Relaxed structures: Ia-3 Gd2O3(110) on Fm-3m KF(100)

2 cells of Gd2O3(110) on 12 of KF(100), with [001] along [011]; the film is strained by +4.5% and −1.5% in the plane and −1.1% along its normal. The learned potential PET-MAD placed the film on the substrate, for up to three pairs of terminations. DFT then relaxed up to 6 Å on each side of the interface, with the rest of the substrate held and the rest of the film rigid, and the same atoms of each slab alone.

The interface (84 F, 80 Gd, 84 K and 120 O atoms), relaxed in r2SCAN+rVV10:
368
Lattice="11.1933 0 0 0 14.9244 0 0 0 50.4" pbc="T T F"
K 0 0 7.589
K 3.731 0 7.589
K 7.462 0 7.589
F 1.865 1.864 7.611
F 5.596 1.864 7.611
F 9.328 1.864 7.611
K 0 3.731 7.589
K 3.731 3.731 7.589
K 7.462 3.731 7.589
F 1.865 5.595 7.611
F 5.596 5.595 7.611
F 9.328 5.595 7.611
K 0 7.462 7.589
K 3.731 7.462 7.589
K 7.462 7.462 7.589
F 1.865 9.326 7.611
F 5.596 9.326 7.611
F 9.328 9.326 7.611
K 0 11.193 7.589
K 3.731 11.193 7.589
K 7.462 11.193 7.589
F 1.865 13.058 7.611
F 5.596 13.058 7.611
F 9.328 13.058 7.611
F 0.004 0.005 10.222
F 3.735 0.005 10.222
F 7.466 0.005 10.222
K 1.875 1.873 10.235
K 5.606 1.873 10.235
K 9.337 1.873 10.235
F 0.004 3.737 10.222
F 3.735 3.737 10.222
F 7.466 3.737 10.222
K 1.875 5.604 10.235
K 5.606 5.604 10.235
K 9.337 5.604 10.235
F 0.004 7.468 10.222
F 3.735 7.468 10.222
F 7.466 7.468 10.222
K 1.875 9.335 10.235
K 5.606 9.335 10.235
K 9.337 9.335 10.235
F 0.004 11.199 10.222
F 3.735 11.199 10.222
F 7.466 11.199 10.222
K 1.875 13.066 10.235
K 5.606 13.066 10.235
K 9.337 13.066 10.235
K 0 0 12.879
K 3.731 0 12.879
K 7.462 0 12.879
F 1.866 1.866 12.879
F 5.597 1.866 12.879
F 9.328 1.866 12.879
K 0 3.731 12.879
K 3.731 3.731 12.879
K 7.462 3.731 12.879
F 1.866 5.597 12.879
F 5.597 5.597 12.879
F 9.328 5.597 12.879
K 0 7.462 12.879
K 3.731 7.462 12.879
K 7.462 7.462 12.879
F 1.866 9.328 12.879
F 5.597 9.328 12.879
F 9.328 9.328 12.879
K 0 11.193 12.879
K 3.731 11.193 12.879
K 7.462 11.193 12.879
F 1.866 13.059 12.879
F 5.597 13.059 12.879
F 9.328 13.059 12.879
F 0 0 15.517
F 3.731 0 15.517
F 7.462 0 15.517
K 1.866 1.866 15.517
K 5.597 1.866 15.517
K 9.328 1.866 15.517
F 0 3.731 15.517
F 3.731 3.731 15.517
F 7.462 3.731 15.517
K 1.866 5.597 15.517
K 5.597 5.597 15.517
K 9.328 5.597 15.517
F 0 7.462 15.517
F 3.731 7.462 15.517
F 7.462 7.462 15.517
K 1.866 9.328 15.517
K 5.597 9.328 15.517
K 9.328 9.328 15.517
F 0 11.193 15.517
F 3.731 11.193 15.517
F 7.462 11.193 15.517
K 1.866 13.059 15.517
K 5.597 13.059 15.517
K 9.328 13.059 15.517
K 0 0 18.155
K 3.731 0 18.155
K 7.462 0 18.155
F 1.866 1.866 18.155
F 5.597 1.866 18.155
F 9.328 1.866 18.155
K 0 3.731 18.155
K 3.731 3.731 18.155
K 7.462 3.731 18.155
F 1.866 5.597 18.155
F 5.597 5.597 18.155
F 9.328 5.597 18.155
K 0 7.462 18.155
K 3.731 7.462 18.155
K 7.462 7.462 18.155
F 1.866 9.328 18.155
F 5.597 9.328 18.155
F 9.328 9.328 18.155
K 0 11.193 18.155
K 3.731 11.193 18.155
K 7.462 11.193 18.155
F 1.866 13.059 18.155
F 5.597 13.059 18.155
F 9.328 13.059 18.155
K 5.653 1.86 20.665
F 3.717 3.688 20.727
F 7.544 3.765 20.712
K 5.577 5.579 20.657
F 7.491 7.452 20.716
K 5.575 9.333 20.697
K 5.567 13.067 20.684
F 7.536 14.886 20.731
F 3.726 0.054 20.779
F 3.693 7.456 20.769
F 3.681 11.193 20.794
F 7.487 11.198 20.753
F 11.183 0.003 20.91
K 1.859 1.874 20.895
K 9.324 1.862 20.872
K 1.875 5.566 20.928
K 9.367 5.631 20.853
K 1.849 9.316 20.906
K 9.333 9.325 20.937
K 9.36 13.022 20.85
K 1.902 13.096 20.934
F 11.165 3.725 21.005
F 0.008 7.456 20.964
F 0.024 11.201 20.99
F 5.932 1.863 23.119
F 5.488 5.567 23.117
F 5.439 9.348 23.193
F 5.548 13.049 23.155
K 4.078 3.524 23.329
K 7.397 3.883 23.311
K 7.196 7.406 23.288
K 7.16 11.167 23.332
K 7.36 14.815 23.328
K 3.856 7.429 23.36
K 4.077 0.146 23.472
K 3.772 11.259 23.452
K 0.089 14.907 23.641
F 1.985 1.931 23.723
F 2.228 5.406 23.657
F 8.882 9.305 23.683
F 2.238 13.283 23.717
K 11.169 3.749 23.834
F 2.049 9.239 23.76
F 9.218 13.043 23.776
F 9.191 1.819 23.942
K 0.038 11.164 23.87
F 9.228 5.636 23.958
K 11.09 7.528 24.029
O 6.889 7.444 25.829
O 7.407 3.895 25.852
Gd 2.679 5.277 25.921
O 1.753 11.343 25.874
O 1.053 14.906 25.936
O 4.018 3.462 25.964
Gd 8.497 12.792 25.958
O 7.321 14.717 26.041
O 3.981 0.304 26.133
Gd 2.398 1.847 26.076
Gd 8.157 1.855 26.084
O 1.635 7.245 26.109
Gd 2.453 9.305 26.13
Gd 8.224 9.314 26.067
O 9.82 10.952 26.052
O 6.947 11.311 26.141
O 1.131 3.838 26.203
Gd 2.648 13.36 26.22
Gd 8.437 5.865 26.255
O 9.752 7.771 26.257
Gd 5.652 3.943 27.436
O 4.235 9.26 27.399
O 9.803 1.792 27.491
O 4.114 5.809 27.563
Gd 0.096 11.407 27.613
Gd 5.598 14.881 27.639
O 4.472 12.858 27.667
O 9.727 13.257 27.694
O 10.11 5.397 27.767
Gd 0.062 7.393 27.811
Gd 5.712 7.465 27.767
Gd 0.064 0.014 27.935
O 6.778 1.987 27.871
O 1.237 9.449 27.96
Gd 5.686 10.97 28.014
Gd 0.041 3.489 28.141
O 7.116 5.678 28.128
O 7.214 9.155 28.108
O 1.576 1.698 28.165
O 1.519 13.164 28.17
O 4.147 0.232 29.485
Gd 8.403 1.609 29.482
O 4.575 3.64 29.494
O 9.734 7.687 29.534
Gd 2.899 9.066 29.513
O 10.137 11.09 29.548
O 7.095 14.588 29.608
Gd 3.269 5.592 29.705
Gd 8.816 5.592 29.712
O 1.559 7.123 29.661
Gd 3.265 13.058 29.685
O 1.541 4.073 29.786
O 7.112 11.519 29.764
Gd 8.792 13.057 29.76
O 10.063 0.131 29.94
Gd 2.916 2.108 29.942
O 9.698 3.474 29.908
O 4.555 7.565 29.865
Gd 8.479 9.557 29.942
O 4.152 10.939 29.859
O 7.144 5.495 31.244
O 1.548 12.957 31.244
Gd 5.677 0.239 31.327
O 7.23 2.046 31.325
Gd 0.08 7.702 31.327
O 1.633 9.508 31.325
O 1.231 1.685 31.476
O 6.827 9.147 31.476
Gd 0.085 3.724 31.568
Gd 5.684 3.722 31.567
Gd 0.087 11.184 31.567
Gd 5.682 11.186 31.568
O 10.133 5.76 31.663
O 4.537 13.222 31.663
O 4.136 5.398 31.81
Gd 5.692 7.205 31.809
O 9.733 12.86 31.81
Gd 0.095 14.667 31.809
O 4.222 1.948 31.892
O 9.819 9.411 31.892
Gd 8.488 5.351 33.207
Gd 2.891 12.813 33.207
O 1.619 3.981 33.252
O 1.219 7.378 33.269
O 7.215 11.443 33.252
O 6.815 14.84 33.269
Gd 2.531 1.868 33.444
Gd 8.13 1.864 33.439
O 9.828 3.409 33.369
Gd 2.533 9.326 33.439
Gd 8.127 9.331 33.444
O 4.231 10.871 33.369
O 9.836 0.316 33.51
O 4.239 7.778 33.51
O 6.837 3.808 33.613
O 7.233 7.214 33.633
O 1.24 11.27 33.613
O 1.636 14.677 33.633
Gd 2.882 5.834 33.673
Gd 8.479 13.296 33.673
O 4.233 1.78 34.988
O 9.83 9.242 34.988
Gd 0.083 3.969 35.075
O 9.738 5.766 35.077
Gd 5.679 11.431 35.075
O 4.141 13.229 35.077
O 4.534 5.414 35.213
O 10.13 12.876 35.213
Gd 0.088 7.454 35.314
Gd 5.683 7.456 35.314
Gd 0.087 14.918 35.314
Gd 5.684 14.916 35.314
O 1.234 2.034 35.417
O 6.831 9.496 35.417
O 7.225 1.679 35.549
O 1.628 9.141 35.549
Gd 5.688 3.477 35.553
O 1.536 5.668 35.64
Gd 0.091 10.939 35.553
O 7.132 13.13 35.64
O 9.729 0.23 36.995
Gd 2.89 1.613 36.953
O 10.125 3.635 37.015
O 4.133 7.693 36.995
Gd 8.487 9.076 36.953
O 4.529 11.097 37.015
O 7.127 7.127 37.117
O 1.531 14.589 37.117
Gd 3.24 5.58 37.184
Gd 8.835 5.583 37.189
Gd 3.238 13.045 37.189
Gd 8.837 13.042 37.184
O 7.135 4.034 37.261
O 1.539 11.496 37.261
O 4.55 0.067 37.359
Gd 8.475 2.094 37.422
O 4.151 3.464 37.376
O 10.147 7.529 37.359
Gd 2.878 9.556 37.422
O 9.747 10.926 37.376
O 1.611 2.057 38.736
O 1.545 5.53 38.665
O 7.207 9.519 38.736
O 7.142 12.992 38.665
Gd 0.077 0.246 38.76
Gd 5.674 7.709 38.76
O 6.832 1.665 38.948
O 1.235 9.128 38.948
Gd 0.081 3.721 38.974
Gd 5.697 3.71 39.001
Gd 0.1 11.172 39.001
Gd 5.678 11.183 38.974
O 4.563 5.76 39.075
O 10.159 13.222 39.075
Gd 0.113 7.179 39.214
Gd 5.709 14.641 39.214
O 9.806 1.944 39.341
O 9.761 5.399 39.277
O 4.209 9.406 39.341
O 4.165 12.861 39.277
Gd 2.96 5.355 40.637
O 6.91 7.363 40.62
Gd 8.557 12.817 40.637
O 1.314 14.825 40.62
O 4.227 3.402 40.724
O 7.248 3.965 40.697
O 9.824 10.864 40.724
O 1.651 11.428 40.697
Gd 2.555 1.876 40.845
Gd 8.152 9.338 40.845
O 1.253 3.824 40.95
O 6.849 11.286 40.95
O 4.243 0.294 40.966
Gd 8.108 1.85 40.983
O 9.839 7.756 40.966
Gd 2.511 9.312 40.983
O 1.612 7.181 41.076
O 7.209 14.643 41.076
Gd 8.543 5.783 41.249
Gd 2.946 13.245 41.249
O 9.904 1.829 42.29
O 4.285 5.811 42.297
O 4.307 9.292 42.29
O 9.882 13.273 42.297
Gd 5.761 4.059 42.36
Gd 0.165 11.522 42.36
Gd 5.788 7.437 42.505
Gd 0.076 7.461 42.521
Gd 0.191 14.899 42.505
Gd 5.673 14.923 42.521
O 10.35 5.421 42.647
O 4.753 12.884 42.647
O 6.465 1.995 42.699
Gd 0.08 3.385 42.686
O 0.868 9.457 42.699
Gd 5.676 10.847 42.686
O 1.553 1.773 42.826
O 7.149 9.236 42.826
O 7.064 5.714 42.906
O 1.467 13.176 42.906

The strained slab of Ia-3 Gd2O3(110) alone (80 Gd and 120 O atoms), relaxed in r2SCAN+rVV10:
200
Lattice="11.1933 0 0 0 14.9244 0 0 0 30.24" pbc="T T F"
O 7.411 3.924 6.534
O 1.814 11.386 6.534
O 1.177 0.019 6.551
O 4.091 3.488 6.646
Gd 2.813 5.308 6.594
O 6.774 7.482 6.551
O 9.688 10.95 6.646
Gd 8.41 12.77 6.594
Gd 2.482 1.859 6.829
Gd 8.079 1.883 6.819
O 1.734 7.269 6.766
Gd 2.482 9.346 6.819
Gd 8.078 9.321 6.829
O 7.331 14.731 6.765
O 4.02 0.341 6.989
O 1.288 3.904 6.965
Gd 8.318 5.913 6.99
O 9.617 7.803 6.99
O 6.885 11.366 6.965
Gd 2.721 13.375 6.99
O 9.796 1.815 8.141
Gd 5.648 3.943 8.144
O 4.199 9.278 8.141
Gd 0.051 11.405 8.144
O 4.091 5.787 8.291
O 9.688 13.249 8.291
O 10.071 5.404 8.431
Gd 0.046 7.388 8.388
O 4.474 12.866 8.431
Gd 5.642 14.851 8.388
Gd 0.05 0.017 8.498
Gd 5.647 7.48 8.498
O 6.818 2.004 8.581
O 1.221 9.466 8.581
O 1.575 1.686 8.842
Gd 0.051 3.518 8.787
O 7.092 5.711 8.833
O 7.171 9.149 8.842
Gd 5.648 10.981 8.787
O 1.495 13.173 8.833
O 4.148 0.232 10.206
Gd 8.448 1.606 10.192
O 4.561 3.634 10.186
O 9.745 7.694 10.206
Gd 2.852 9.068 10.191
O 10.158 11.096 10.186
O 1.53 7.132 10.322
O 7.127 14.594 10.322
Gd 3.225 5.587 10.412
Gd 8.831 5.607 10.401
Gd 8.822 13.049 10.412
Gd 3.235 13.069 10.401
O 1.524 4.065 10.479
O 7.121 11.527 10.479
O 10.106 0.11 10.574
Gd 2.905 2.099 10.635
O 9.709 3.481 10.588
O 4.509 7.572 10.574
Gd 8.501 9.561 10.635
O 4.112 10.943 10.588
O 7.139 5.498 11.93
O 1.542 12.96 11.93
Gd 5.672 0.242 12.013
O 7.225 2.048 12.011
Gd 0.075 7.704 12.013
O 1.628 9.51 12.011
O 1.225 1.687 12.162
O 6.822 9.149 12.162
Gd 0.08 3.726 12.255
Gd 5.678 3.725 12.254
O 10.128 5.763 12.349
Gd 0.082 11.187 12.254
Gd 5.676 11.189 12.255
O 4.531 13.225 12.349
O 4.131 5.401 12.496
Gd 5.686 7.208 12.495
O 9.728 12.863 12.496
Gd 0.09 14.67 12.495
O 4.217 1.951 12.579
O 9.813 9.413 12.579
O 1.613 3.983 13.938
Gd 8.482 5.354 13.893
O 7.21 11.445 13.938
Gd 2.885 12.816 13.893
O 1.213 7.381 13.955
O 6.81 14.843 13.955
Gd 2.525 1.871 14.13
Gd 8.124 1.866 14.125
O 9.823 3.411 14.055
Gd 2.528 9.328 14.125
Gd 8.122 9.333 14.13
O 4.226 10.874 14.055
O 9.831 0.319 14.197
O 4.234 7.781 14.197
O 6.831 3.81 14.299
O 7.227 7.217 14.319
O 1.235 11.272 14.299
O 1.63 14.679 14.319
Gd 2.877 5.836 14.36
Gd 8.473 13.298 14.36
O 4.228 1.783 15.675
O 9.824 9.245 15.675
Gd 0.077 3.971 15.761
O 9.732 5.769 15.764
Gd 5.674 11.433 15.761
O 4.136 13.231 15.764
O 4.528 5.416 15.899
O 10.125 12.879 15.899
Gd 0.082 7.456 16
Gd 5.678 7.458 16
Gd 0.081 14.92 16
Gd 5.679 14.918 16
O 1.229 2.036 16.103
O 6.826 9.498 16.103
O 7.219 1.682 16.236
Gd 5.682 3.48 16.239
O 1.622 9.144 16.236
Gd 0.086 10.942 16.239
O 1.53 5.67 16.327
O 7.127 13.132 16.327
Gd 2.885 1.616 17.64
Gd 8.482 9.078 17.64
O 9.724 0.233 17.682
O 10.12 3.638 17.702
O 4.127 7.695 17.682
O 4.523 11.1 17.702
O 7.122 7.13 17.803
O 1.525 14.592 17.803
O 7.13 4.036 17.947
Gd 3.235 5.582 17.871
Gd 8.829 5.585 17.875
O 1.533 11.498 17.947
Gd 3.233 13.047 17.875
Gd 8.831 13.044 17.871
O 4.545 0.069 18.046
O 10.141 7.531 18.046
Gd 8.469 2.096 18.108
O 4.145 3.467 18.062
Gd 2.872 9.559 18.108
O 9.742 10.929 18.062
Gd 0.072 0.249 19.446
O 1.605 2.059 19.422
O 1.54 5.533 19.351
Gd 5.668 7.711 19.446
O 7.202 9.522 19.422
O 7.136 12.995 19.351
O 6.826 1.668 19.634
O 1.229 9.13 19.634
Gd 0.076 3.723 19.661
Gd 5.692 3.712 19.687
Gd 0.095 11.175 19.687
Gd 5.673 11.185 19.661
O 4.557 5.762 19.762
O 10.154 13.224 19.762
Gd 0.107 7.181 19.9
Gd 5.704 14.643 19.9
O 9.8 1.947 20.028
O 9.756 5.402 19.963
O 4.203 9.409 20.028
O 4.159 12.864 19.963
Gd 2.955 5.357 21.323
O 6.905 7.365 21.306
Gd 8.552 12.819 21.323
O 1.308 14.827 21.306
O 4.222 3.405 21.41
O 7.242 3.968 21.384
O 9.818 10.867 21.41
O 1.646 11.43 21.384
Gd 2.55 1.878 21.531
Gd 8.146 9.341 21.531
O 1.247 3.826 21.636
O 6.844 11.289 21.636
O 4.237 0.296 21.652
Gd 8.102 1.852 21.67
O 9.834 7.759 21.652
Gd 2.506 9.314 21.67
O 1.607 7.183 21.762
O 7.204 14.645 21.762
Gd 8.537 5.785 21.936
Gd 2.94 13.247 21.936
O 9.898 1.832 22.976
Gd 5.756 4.062 23.046
O 4.28 5.813 22.984
O 4.302 9.294 22.976
Gd 0.159 11.524 23.046
O 9.876 13.275 22.984
Gd 5.668 0.001 23.208
Gd 5.782 7.439 23.191
Gd 0.071 7.463 23.208
Gd 0.185 14.902 23.191
O 10.344 5.424 23.334
O 4.747 12.886 23.334
O 6.459 1.997 23.385
Gd 0.074 3.387 23.373
O 0.863 9.459 23.385
Gd 5.671 10.849 23.373
O 1.547 1.776 23.512
O 7.144 9.238 23.512
O 7.059 5.716 23.592
O 1.462 13.178 23.592

The interface (84 F, 80 Gd, 84 K and 120 O atoms), relaxed in r2SCAN+rVV10:
368
Lattice="11.1933 0 0 0 14.9244 0 0 0 50.4" pbc="T T F"
K 0 0 7.639
K 3.731 0 7.639
K 7.462 0 7.639
K 0 3.731 7.639
K 3.731 3.731 7.639
K 7.462 3.731 7.639
K 0 7.462 7.639
K 3.731 7.462 7.639
K 7.462 7.462 7.639
K 0 11.193 7.639
K 3.731 11.193 7.639
K 7.462 11.193 7.639
F 1.865 1.864 7.661
F 5.596 1.864 7.661
F 9.328 1.864 7.661
F 1.865 5.595 7.661
F 5.596 5.595 7.661
F 9.328 5.595 7.661
F 1.865 9.326 7.661
F 5.596 9.326 7.661
F 9.328 9.326 7.661
F 1.865 13.058 7.661
F 5.596 13.058 7.661
F 9.328 13.058 7.661
F 0.004 0.005 10.272
F 3.735 0.005 10.272
F 7.466 0.005 10.272
K 1.875 1.873 10.285
K 5.606 1.873 10.285
K 9.337 1.873 10.285
F 0.004 3.737 10.272
F 3.735 3.737 10.272
F 7.466 3.737 10.272
K 1.875 5.604 10.285
K 5.606 5.604 10.285
K 9.337 5.604 10.285
F 0.004 7.468 10.272
F 3.735 7.468 10.272
F 7.466 7.468 10.272
K 1.875 9.335 10.285
K 5.606 9.335 10.285
K 9.337 9.335 10.285
F 0.004 11.199 10.272
F 3.735 11.199 10.272
F 7.466 11.199 10.272
K 1.875 13.066 10.285
K 5.606 13.066 10.285
K 9.337 13.066 10.285
K 0 0 12.929
K 3.731 0 12.929
K 7.462 0 12.929
F 1.866 1.866 12.929
F 5.597 1.866 12.929
F 9.328 1.866 12.929
K 0 3.731 12.929
K 3.731 3.731 12.929
K 7.462 3.731 12.929
F 1.866 5.597 12.929
F 5.597 5.597 12.929
F 9.328 5.597 12.929
K 0 7.462 12.929
K 3.731 7.462 12.929
K 7.462 7.462 12.929
F 1.866 9.328 12.929
F 5.597 9.328 12.929
F 9.328 9.328 12.929
K 0 11.193 12.929
K 3.731 11.193 12.929
K 7.462 11.193 12.929
F 1.866 13.059 12.929
F 5.597 13.059 12.929
F 9.328 13.059 12.929
F 0 0 15.567
F 3.731 0 15.567
F 7.462 0 15.567
K 1.866 1.866 15.567
K 5.597 1.866 15.567
K 9.328 1.866 15.567
F 0 3.731 15.567
F 3.731 3.731 15.567
F 7.462 3.731 15.567
K 1.866 5.597 15.567
K 5.597 5.597 15.567
K 9.328 5.597 15.567
F 0 7.462 15.567
F 3.731 7.462 15.567
F 7.462 7.462 15.567
K 1.866 9.328 15.567
K 5.597 9.328 15.567
K 9.328 9.328 15.567
F 0 11.193 15.567
F 3.731 11.193 15.567
F 7.462 11.193 15.567
K 1.866 13.059 15.567
K 5.597 13.059 15.567
K 9.328 13.059 15.567
K 0 0 18.205
K 3.731 0 18.205
K 7.462 0 18.205
F 1.866 1.866 18.205
F 5.597 1.866 18.205
F 9.328 1.866 18.205
K 0 3.731 18.205
K 3.731 3.731 18.205
K 7.462 3.731 18.205
F 1.866 5.597 18.205
F 5.597 5.597 18.205
F 9.328 5.597 18.205
K 0 7.462 18.205
K 3.731 7.462 18.205
K 7.462 7.462 18.205
F 1.866 9.328 18.205
F 5.597 9.328 18.205
F 9.328 9.328 18.205
K 0 11.193 18.205
K 3.731 11.193 18.205
K 7.462 11.193 18.205
F 1.866 13.059 18.205
F 5.597 13.059 18.205
F 9.328 13.059 18.205
K 1.843 1.859 20.749
F 11.179 7.479 20.735
K 1.922 9.336 20.701
F 11.145 11.174 20.747
K 1.877 13.062 20.693
F 3.75 0.014 20.84
F 3.737 3.708 20.832
F 11.126 3.748 20.803
K 1.886 5.589 20.762
F 3.788 11.215 20.784
F 11.129 14.906 20.775
K 9.323 1.855 20.889
K 9.306 5.653 20.915
F 3.784 7.439 20.872
K 9.304 9.305 20.948
K 9.319 13.034 20.892
K 5.587 1.872 20.983
F 7.501 3.722 21.014
K 5.598 5.56 21.013
F 7.431 7.467 21.04
K 5.599 9.342 21
K 5.599 13.068 20.968
F 7.48 14.92 20.973
F 7.482 11.197 21.052
F 2.1 9.32 23.147
F 1.868 13.073 23.125
F 1.629 1.9 23.241
K 0.021 3.766 23.347
F 1.816 5.55 23.279
K 0.31 7.592 23.265
K 0.261 11.154 23.296
K 3.567 11.278 23.436
K 0.084 14.805 23.401
K 3.352 0.081 23.491
K 3.472 3.652 23.523
K 3.631 7.386 23.537
K 7.474 0.024 23.706
F 5.278 1.752 23.737
F 9.63 5.787 23.705
K 7.623 3.793 23.834
F 5.298 5.482 23.811
F 9.611 9.306 23.813
F 5.511 13.04 23.796
F 9.523 1.776 23.893
F 5.489 9.512 23.911
K 7.664 11.151 23.94
F 9.494 13.012 24.012
K 7.413 7.465 24.056
O 0.579 7.574 25.847
O 0.458 11.085 25.787
O 6.27 3.619 25.869
O 6.423 0.084 25.975
Gd 10.262 5.917 25.985
O 5.646 7.367 26.041
Gd 4.875 13.347 26
O 0.024 14.79 25.991
Gd 4.961 1.861 26.13
O 9.313 3.891 26.111
O 3.753 11.402 26.091
Gd 10.283 1.842 26.175
Gd 10.31 9.347 26.153
Gd 4.826 9.393 26.181
O 3.449 0.017 26.293
O 3.397 3.514 26.284
Gd 4.905 5.285 26.292
O 8.773 10.99 26.346
Gd 10.316 12.777 26.295
O 8.857 7.475 26.374
Gd 1.964 10.997 27.495
O 0.709 2.129 27.636
Gd 7.629 3.529 27.645
Gd 1.631 0.005 27.718
O 3.317 9.033 27.75
O 6.296 9.612 27.72
O 0.333 5.481 27.76
O 5.958 12.944 27.833
O 8.954 1.552 27.853
Gd 1.618 7.453 27.854
Gd 7.171 7.479 27.866
O 3.338 5.915 27.962
O 0.718 12.844 28.012
O 8.934 13.366 28.039
Gd 7.27 14.907 28.007
O 6.001 1.961 28.14
Gd 2.063 3.96 28.057
O 6.328 5.373 28.073
O 0.336 9.418 28.081
Gd 7.625 11.43 28.188
O 8.922 7.385 29.427
O 3.318 14.848 29.402
O 8.866 3.925 29.549
O 3.194 11.377 29.505
Gd 10.427 2.123 29.569
Gd 4.738 9.592 29.553
O 3.645 3.565 29.671
O 9.263 11.023 29.706
O 0.367 0.18 29.824
Gd 4.763 5.611 29.769
Gd 10.405 5.595 29.801
Gd 4.745 13.052 29.802
Gd 10.422 13.069 29.769
O 5.913 7.652 29.864
Gd 4.772 1.616 30.022
O 0.748 7.282 30.003
Gd 10.393 9.077 30.019
O 0.663 3.788 30.09
O 6.202 11.229 30.135
O 6.287 14.722 30.068
O 3.23 5.85 31.446
Gd 7.584 7.233 31.404
O 8.826 13.312 31.446
Gd 1.987 14.695 31.404
O 9.222 1.792 31.466
O 3.626 9.255 31.466
Gd 2.337 3.737 31.635
Gd 7.932 3.74 31.64
O 6.224 5.285 31.568
Gd 2.335 11.202 31.64
Gd 7.934 11.199 31.635
O 0.628 12.747 31.568
O 6.232 2.191 31.712
O 0.636 9.653 31.712
O 3.248 1.622 31.826
O 9.244 5.686 31.81
O 8.844 9.084 31.826
O 3.647 13.149 31.81
Gd 7.572 0.251 31.872
Gd 1.975 7.714 31.872
O 0.644 3.653 33.187
O 6.241 11.115 33.187
O 0.73 0.203 33.268
Gd 4.774 5.859 33.27
O 6.327 7.665 33.268
Gd 10.371 13.321 33.27
O 0.328 7.304 33.419
O 5.924 14.767 33.419
Gd 4.779 1.881 33.511
Gd 10.377 1.88 33.511
Gd 4.781 9.342 33.511
Gd 10.375 9.344 33.511
O 3.634 3.918 33.605
O 9.23 11.38 33.605
O 8.916 0.106 33.835
O 8.83 3.555 33.753
Gd 10.386 5.363 33.752
O 3.319 7.568 33.835
O 3.233 11.018 33.753
Gd 4.789 12.825 33.752
Gd 1.988 3.509 35.15
Gd 7.585 10.971 35.15
O 6.312 2.138 35.195
O 5.912 5.535 35.212
O 0.716 9.6 35.195
O 0.316 12.998 35.212
O 3.329 1.566 35.312
O 8.925 9.029 35.312
Gd 1.63 0.021 35.382
Gd 7.225 0.026 35.386
Gd 1.628 7.488 35.386
Gd 7.227 7.483 35.382
O 8.933 5.936 35.453
O 3.336 13.398 35.453
O 0.337 1.965 35.556
Gd 7.576 3.991 35.616
O 0.733 5.372 35.576
O 5.934 9.427 35.556
Gd 1.979 11.453 35.616
O 6.33 12.834 35.576
O 3.33 7.4 36.931
O 8.927 14.862 36.931
Gd 4.776 2.126 37.018
O 3.238 3.924 37.02
Gd 10.373 9.588 37.018
O 8.835 11.386 37.02
O 9.227 3.571 37.156
O 3.631 11.034 37.156
Gd 4.781 5.611 37.257
Gd 10.377 5.613 37.257
Gd 4.78 13.075 37.257
Gd 10.378 13.073 37.257
O 5.928 0.191 37.36
O 0.331 7.653 37.36
Gd 10.382 1.635 37.496
O 6.322 7.299 37.492
Gd 4.785 9.097 37.496
O 0.725 14.761 37.492
O 6.229 3.825 37.583
O 0.632 11.287 37.583
Gd 2.012 7.235 38.836
Gd 7.609 14.697 38.836
O 3.594 1.758 38.89
O 8.814 5.872 38.874
O 9.191 9.221 38.89
O 3.217 13.334 38.874
O 0.635 5.259 38.984
O 6.231 12.721 38.984
Gd 2.325 3.743 39.055
Gd 7.943 3.725 39.068
Gd 2.347 11.187 39.068
Gd 7.921 11.206 39.055
O 0.643 2.207 39.158
O 6.24 9.67 39.158
Gd 1.961 0.274 39.271
O 8.855 1.637 39.258
O 3.653 5.689 39.278
Gd 7.558 7.736 39.271
O 3.258 9.099 39.258
O 9.25 13.152 39.278
O 6.252 0.185 40.57
O 6.202 3.614 40.598
O 0.655 7.647 40.57
O 0.606 11.076 40.598
Gd 10.339 5.826 40.668
Gd 4.743 13.288 40.668
O 5.891 7.327 40.841
O 0.294 14.789 40.841
Gd 4.76 1.851 40.95
Gd 10.356 9.313 40.95
O 9.188 3.937 41.001
O 3.591 11.399 41.001
Gd 10.329 1.941 41.054
O 3.228 3.533 41.142
Gd 4.732 9.403 41.054
O 8.825 10.995 41.142
O 3.29 0.066 41.305
Gd 4.754 5.381 41.283
O 8.887 7.528 41.305
Gd 10.351 12.843 41.283
O 8.713 1.548 42.423
Gd 7.414 3.413 42.423
O 0.389 5.471 42.442
O 3.116 9.01 42.423
Gd 1.817 10.875 42.423
O 5.986 12.933 42.442
Gd 7.2 0.023 42.55
O 0.857 2.078 42.639
Gd 1.603 7.485 42.55
Gd 7.153 7.451 42.575
O 6.453 9.54 42.639
Gd 1.556 14.914 42.575
O 3.176 5.841 42.727
O 8.772 13.304 42.727
O 5.908 1.836 42.843
Gd 1.893 4.052 42.76
O 0.311 9.298 42.843
Gd 7.49 11.515 42.76
O 6.546 5.409 42.861
O 0.95 12.871 42.861
